Relaxed structures: Ca3Pt on amorphous SiO2

The learned potential PET-MAD made the oxide and the electrode by melting and quenching. DFT then relaxed the atoms toward forces of 0.1 eV/Å.

A periodic stack of oxide and electrode (Ca25O68Pt8Si34), relaxed in r2SCAN:
135
Lattice="10.5 0 0 0 10.5 0 0 0 26.5616" pbc="T T T"
O 5.366 1.975 0.427
Si 9.687 7.901 1.054
O 3.325 0.725 1.327
O 8.241 8.581 1.34
Si 6.767 9.231 1.306
O 0.257 8.949 1.628
O 10.04 6.491 1.798
Si 5.874 1.692 1.934
O 6.605 0.242 1.978
O 5.884 8.145 2.119
O 1.177 0.695 2.431
O 6.547 3.041 2.624
O 2.106 6.157 2.748
Si 2.734 1.124 2.832
Si 0.253 9.985 2.838
O 4.561 1.953 3.015
Si 0.51 5.922 2.982
O 4.273 4.643 3.134
O 0.295 4.339 3.192
O 9.245 10.454 3.293
O 2.192 2.511 3.587
Si 5.213 3.417 3.558
Si 5.775 7.635 3.623
Si 3.317 5.818 3.789
O 4.289 7.108 3.89
O 3.287 10.499 3.916
Si 0.786 3.134 4.176
O 6.869 6.509 4.152
O 0.877 9.307 4.177
O 9.945 2.213 4.295
O 0.102 6.7 4.345
Si 9.082 0.906 4.605
O 6.105 8.905 4.588
O 7.512 1.142 4.972
O 5.49 3.531 5.13
O 2.742 5.484 5.249
Si 3.55 10.442 5.506
O 1.102 3.567 5.686
Si 7.343 6.408 5.707
Si 0.732 9.764 5.708
O 4.781 1.006 5.798
O 9.819 0.109 5.872
Si 10.395 6.933 5.91
O 8.761 7.113 6.066
O 2.055 0.079 6.186
Si 6.38 1.029 6.151
Si 5.724 8.8 6.171
O 4.132 9.069 6.205
O 7.368 4.892 6.251
O 0.424 8.378 6.507
Si 6.121 3.86 6.606
Si 1.938 4.717 6.564
O 6.279 7.324 6.633
O 0.533 5.789 6.832
O 6.617 10.03 6.84
O 6.644 2.338 7.109
O 5.284 4.527 7.753
Ca 8.748 9.132 7.807
Ca 6.519 6.238 8.954
Ca 10.375 5.47 9.235
Ca 3.661 4.446 9.352
Ca 7.361 2.181 9.597
Pt 8.912 7.686 10.131
Ca 10.103 10.259 10.821
Ca 6.545 9.016 11.109
Pt 4.928 6.595 11.238
Ca 2.501 7.9 11.158
Ca 6.934 4.821 12.159
Ca 4.034 1.633 12.259
Ca 0.28 3.106 12.589
Ca 9.829 6.903 12.828
Ca 3.446 4.962 13.158
Ca 7.714 1.285 13.747
Ca 4.629 8.207 14.038
Pt 1.952 7.343 14.062
Ca 1.126 10.271 14.227
Pt 8.638 4.098 14.374
Pt 5.902 3.551 14.656
Pt 2.33 2.702 14.877
Pt 10.071 1.95 15.523
Ca 7.506 6.434 15.634
Pt 10.154 7.682 15.577
Ca 4.569 1.175 15.688
Ca 0.546 4.92 15.726
Ca 4.147 4.644 16.577
Ca 9.083 9.929 16.839
Ca 7.722 2.91 16.928
Ca 2.155 8.134 16.897
Ca 1.468 1.664 17.618
Ca 5.828 9.335 18.245
O 7.928 10.059 18.882
Si 0.708 9.387 19.295
O 0.829 0.519 19.863
O 7.37 7.813 19.919
O 2.11 8.765 20.041
Si 8.342 9.18 20.146
O 9.925 8.839 20.253
O 4.822 8.345 20.395
O 3.152 6.405 20.615
O 5.695 5.817 20.701
Si 6.126 7.378 20.843
Si 3.234 8.01 20.863
O 1.426 2.643 21.135
O 3.721 3.969 21.289
Si 0.958 1.101 21.356
Si 4.253 5.481 21.382
O 7.846 9.735 21.622
Si 2.339 3.6 22.06
O 1.94 0.294 22.426
O 10.178 0.925 22.406
O 6.476 7.679 22.39
O 1.518 4.944 22.491
O 3.136 8.214 22.48
O 4.374 5.967 22.94
Si 7.311 8.963 22.939
O 2.74 2.845 23.428
Si 0.714 0.285 23.546
Si 3.635 7.225 23.679
O 6.288 9.855 23.837
O 10.455 6.568 23.87
O 8.502 8.387 23.863
Si 1.219 5.547 23.98
O 0.394 9.319 24.147
O 2.422 6.518 24.497
Si 9.95 8.011 24.452
O 0.938 1.411 24.713
O 4.503 8.106 24.721
Si 1.885 2.749 24.798
O 1.105 4.198 24.938
Si 5.283 9.49 25.063
O 4.224 0.187 25.397
O 2.947 2.494 25.986
O 9.863 7.76 26.036
O 6.214 9.285 26.368
Si 3.93 1.328 26.521
